Relaxed surfaces of CdBeAs4 (F222)

Miller indices refer to the conventional cell with roughly a = 11.3 Å, b = 10.4 Å, c = 4.4 Å. A slab's termination, or an adsorbate's site, needn't be the most stable one. Unless it was free, the lattice is the bulk crystal's, which may come from another functional.

A (010) slab (24 As, 6 Be and 6 Cd atoms), relaxed in r2SCAN with the first 14 atoms held:
36
Lattice="6.075 0 0 -2.9235 8.164 0 0 0 29.9654" pbc="T T F"
Be 3.825 2.041 12.385
Be -0.674 6.123 12.385
As 4.234 0.239 13.853
As 3.416 3.843 13.853
As -0.265 4.321 13.853
As -1.083 7.925 13.853
Cd 0.788 2.041 14.983
Cd 2.364 6.123 14.983
As 4.551 1.06 16.112
As 3.1 3.022 16.112
As 0.052 5.142 16.112
As -1.4 7.104 16.112
Be 3.038 0 17.58
Be -1.462 4.082 17.58
As 4.978 2.303 8.583
As -1.873 5.978 8.603
As 0.585 6.201 8.595
As 2.578 1.968 8.659
Be -0.624 7.973 8.979
Cd 5.883 0.08 9.648
Cd 1.529 4.067 10.152
As -0.855 3.117 10.856
As 3.873 5.177 10.897
As 0.827 7.151 10.916
As 2.224 1.04 10.973
As 0.629 6.396 19.016
As 2.739 1.708 19.122
As 5.124 2.309 19.054
As -1.873 5.853 19.057
Cd 1.649 3.966 19.894
Cd 0.13 0.024 20.237
Be -0.234 5.444 21.009
As -0.654 3.169 21.341
As 0.954 7.259 21.331
As 2.325 0.953 21.389
As 3.75 4.991 21.373

A (110) slab (32 As, 8 Be and 8 Cd atoms), relaxed in r2SCAN:
48
Lattice="7.6883 0 0 0 8.7511 0 0 0 29.6985" pbc="T T F"
As 5.751 5.911 7.424
As 5.668 1.952 7.48
Cd 7.304 0.004 7.621
Be 4.64 7.214 8.742
As 4.115 0.611 8.871
As 4.054 4.887 8.893
As 7.194 2.728 9.221
As 7.161 6.733 9.222
As 5.576 3.98 10.615
As 5.615 8.355 10.617
Be 7.398 1.165 10.907
Cd 3.481 6.569 11.041
Cd 3.607 2.203 11.086
Be 7.327 5.402 11.14
As 1.434 3.929 11.399
As 1.411 8.339 11.394
As 7.587 2.631 12.791
As 7.58 7.041 12.799
As 2.935 0.454 13.067
As 2.937 4.84 13.075
As 1.425 1.773 14.471
As 1.42 6.152 14.466
Cd 7.014 4.394 14.821
Be 3.172 7.678 14.843
Cd 7.028 0.019 14.877
Be 3.181 3.303 14.855
As 4.934 1.777 15.232
As 4.928 6.148 15.228
As 3.417 0.465 16.624
As 3.419 4.829 16.631
As 6.461 2.665 16.899
As 6.455 7.007 16.908
As 4.942 3.964 18.304
As 4.92 8.304 18.299
Be 6.715 1.027 18.558
Cd 2.747 6.578 18.612
Cd 2.873 2.194 18.657
Be 6.644 5.541 18.792
As 0.739 3.98 19.082
As 0.778 8.356 19.083
As 6.881 2.357 20.477
As 6.848 7.104 20.477
As 2.3 0.512 20.805
As 2.238 4.987 20.828
Be 1.714 2.839 20.957
Cd 6.738 4.38 22.077
As 0.685 6.328 22.218
As 0.603 1.535 22.275

A (010) slab (24 As, 6 Be and 6 Cd atoms), relaxed in r2SCAN with the first 12 atoms held:
36
Lattice="6.075 0 0 -2.9235 8.164 0 0 0 28.4972" pbc="T T F"
As 4.234 0.239 12.385
As 3.416 3.843 12.385
As -0.265 4.321 12.385
As -1.083 7.925 12.385
Cd 0.788 2.041 13.515
Cd 2.364 6.123 13.515
As 4.551 1.06 14.644
As 3.1 3.022 14.644
As 0.052 5.142 14.644
As -1.4 7.104 14.644
Be 3.038 0 16.112
Be -1.462 4.082 16.112
As 2.651 1.83 7.183
As 4.996 2.248 7.178
As -1.844 5.916 7.178
As 0.5 6.334 7.183
Cd 0 0 8.296
Cd 1.576 4.082 8.291
As 2.329 1.034 9.457
As -0.756 3.048 9.451
As 3.908 5.116 9.451
As 0.822 7.13 9.457
Be 3.826 2.043 10.879
Be -0.675 6.121 10.879
As 2.485 1.742 17.633
As 4.943 2.359 17.64
As -1.792 5.805 17.64
As 0.666 6.422 17.633
Cd 0 0 17.798
Cd 1.576 4.082 18.623
Be 3.99 1.25 19.766
Be -0.839 6.914 19.766
As 1.768 1.009 19.917
As 1.383 7.155 19.917
As -0.685 3.085 19.952
As 3.837 5.079 19.952

A (311) slab (20 As, 5 Be and 5 Cd atoms), relaxed in r2SCAN with the first 8 atoms held:
30
Lattice="5.637 0 0 2.5473 8.2891 0 0 0 26.7375" pbc="T T F"
As 7.356 7.373 11.276
Be 1.969 4.341 12.704
As 3.918 5.661 12.88
As 2.727 2.189 13.308
As 5.15 2.141 13.354
Cd 5.637 7.75 13.394
As 5.658 4.43 14.033
Be 5.908 1.398 15.462
As 4.757 3.052 6.932
As 6.219 7.931 7.745
Be 3.048 1.862 7.782
Cd 5.348 5.424 7.797
As 2.982 7.864 7.81
As 0.814 1.949 8.337
Be 3.628 7.299 9.934
As 3.072 0.274 10.068
Cd 4.893 2.366 10.51
As 4.466 5.088 10.567
As 6.916 5.051 10.592
As 2.264 2.727 15.624
Cd 3.79 4.901 16.08
As 6.094 7.557 16.113
As 3.66 7.596 16.185
As 4.032 1.551 16.84
Be 6.821 6.774 18.212
Cd 1.662 2.111 18.442
As 2.122 4.686 18.519
As 3.2 8.005 18.581
As 4.374 4.557 19.094
As 5.019 6.785 19.63

A (131) slab (20 As, 5 Be and 5 Cd atoms), relaxed in r2SCAN with the first 10 atoms held:
30
Lattice="6.075 0 0 -2.3636 8.03 0 0 0 26.4397" pbc="T T F"
As -0.523 4.121 11.022
As 0.612 7.704 11.101
Cd 2.924 6.225 11.327
As -0.052 1.29 12.472
Be -0.114 4.545 13.308
As 0.295 6.868 13.354
As 1.4 2.787 13.742
As -2.099 7.233 13.663
Cd 3.711 1.308 13.968
As 4.447 4.403 15.113
As 0.584 3.221 7.12
As 0.949 1.052 8.128
As 3.28 0.788 8.392
As 2.107 4.658 8.377
Cd 4.474 3.269 8.558
Be 0.982 6.603 8.8
As -0.924 6.206 9.86
Be 1.594 1.467 10.533
As 1.864 3.791 10.658
As 1.081 1.94 16.044
Be -1.679 7.637 16.07
As 4.721 2.297 16.279
As -0.156 5.879 16.402
Cd 2.206 4.471 16.679
As 3.009 7.485 17.97
Be -0.112 2.838 18.143
Cd 0.479 8.023 18.57
As -0.452 5.039 18.688
As 3.211 5.278 18.993
As 0.582 1.053 19.321

A (010) slab (48 As, 12 Be and 12 Cd atoms), relaxed in r2SCAN:
72
Lattice="8.7511 0 0 0 11.3349 0 0 0 29.9654" pbc="T T F"
As 8.184 7.295 8.492
As 7.147 9.698 8.492
As 3.842 7.408 8.554
As 2.738 9.585 8.554
As 1.764 1.815 8.661
As 6.138 1.808 8.654
As 0.442 3.85 8.654
As 4.816 3.843 8.661
Be 5.973 7.875 8.945
Be 0.606 9.118 8.945
Cd 4.36 0.168 9.68
Cd 2.22 5.49 9.68
Cd 0.067 0.287 9.976
Cd 6.512 5.371 9.976
As 0.406 7.386 10.828
As 6.174 9.607 10.828
As 4.785 7.444 10.862
As 1.795 9.549 10.862
As 2.595 1.81 10.96
As 6.923 1.831 10.955
As 3.985 3.848 10.96
As 8.408 3.827 10.955
Be 7.665 8.496 12.263
Be 1.121 2.82 12.434
Be 5.459 2.838 12.434
Be 3.29 8.496 12.384
As 1.747 7.456 13.77
As 6.136 7.468 13.751
As 0.444 9.525 13.751
As 4.832 9.537 13.77
As 3.942 1.799 13.904
As 8.317 1.798 13.892
As 2.637 3.859 13.904
As 7.014 3.86 13.892
Cd 4.397 5.675 14.931
Cd 2.183 11.317 14.931
Cd 6.559 0.008 14.991
Cd 0.021 5.65 14.991
As 2.638 7.465 16.03
As 7.013 7.467 16.018
As 3.942 9.528 16.03
As 8.318 9.526 16.018
As 0.457 1.788 16.152
As 4.819 1.801 16.171
As 1.76 3.857 16.171
As 6.123 3.87 16.152
Be 7.665 2.829 17.539
Be 1.083 8.488 17.488
Be 5.496 8.505 17.488
Be 3.29 2.829 17.66
As 4.032 7.499 18.967
As 8.361 7.478 18.963
As 2.547 9.494 18.967
As 6.97 9.515 18.963
As 1.798 1.719 19.094
As 6.17 1.776 19.06
As 0.409 3.882 19.06
As 4.781 3.939 19.094
Cd 2.137 5.955 19.946
Cd 4.443 11.038 19.946
Cd 6.595 5.836 20.242
Cd 8.735 11.157 20.242
Be 4.982 2.208 20.977
Be 1.598 3.45 20.977
As 0.44 7.482 21.261
As 4.817 7.476 21.268
As 1.762 9.517 21.268
As 6.139 9.511 21.261
As 2.771 1.627 21.43
As 7.114 1.741 21.368
As 8.217 3.917 21.368
As 3.808 4.031 21.43
